Relaxed structures from a DFT study of the gas-phase ligand exchange TaF5 + AlH(CH3)2 → TaHF4 + Al(CH3)2F

They can include metastable forms and fragments. Learned potentials proposed many of the starting structures.

The products' complex (1 Al, 2 C, 5 F, 7 H and 1 Ta atoms, singlet), relaxed in ωB97X-D3(BJ):
16
pbc="F F F"
Ta -1.503 0.715 -1.616
F -2.287 0.686 -3.287
F -0.104 1.797 -2.218
F -0.813 0.974 0.341
F -2.579 -0.689 -1.016
F 0.044 -0.63 -1.214
Al 0.528 -0.266 0.536
C 2.236 0.642 0.526
H 3.067 -0.059 0.339
H 2.443 1.132 1.493
H 2.277 1.419 -0.255
C -0.104 -1.706 1.663
H -0.104 -1.42 2.729
H -1.133 -2.004 1.401
H 0.533 -2.602 1.573
H -2.5 2.01 -0.993

An intermediate (1 Al, 2 C, 5 F, 7 H and 1 Ta atoms, singlet), relaxed in ωB97X-D3(BJ):
16
pbc="F F F"
Ta 0.902 -0.409 -2.008
F -0.637 0.654 -1.111
F 0.292 0.295 -3.617
F -0.256 -1.882 -1.943
F 2.349 -1.464 -2.464
F 1.998 1.03 -1.522
Al -0.335 0.168 0.635
C -1.686 -1.1 1.197
H -1.902 -1.84 0.41
H -1.37 -1.652 2.099
H -2.632 -0.59 1.447
C 0.455 1.651 1.597
H 0.941 1.314 2.528
H -0.309 2.393 1.884
H 1.215 2.171 0.991
H 0.974 -0.739 -0.121

The reactants' complex (1 Al, 2 C, 5 F, 7 H and 1 Ta atoms, singlet), relaxed in ωB97X-D3(BJ):
16
pbc="F F F"
Ta -0.997 -0.054 -1.607
F 0.859 0.084 -1.87
F -1.149 -1.476 -2.79
F -0.779 1.485 -0.232
F -1.488 1.338 -2.735
F -2.691 -0.363 -0.87
Al -0.053 0.585 1.162
C 1.826 1.038 1.303
H 1.959 2.084 1.627
H 2.343 0.407 2.046
H 2.35 0.921 0.34
C -0.338 -1.33 0.244
H -0.183 -2.037 -0.597
H -1.172 -1.733 0.835
H 0.608 -1.502 0.795
H -1.094 0.554 2.347
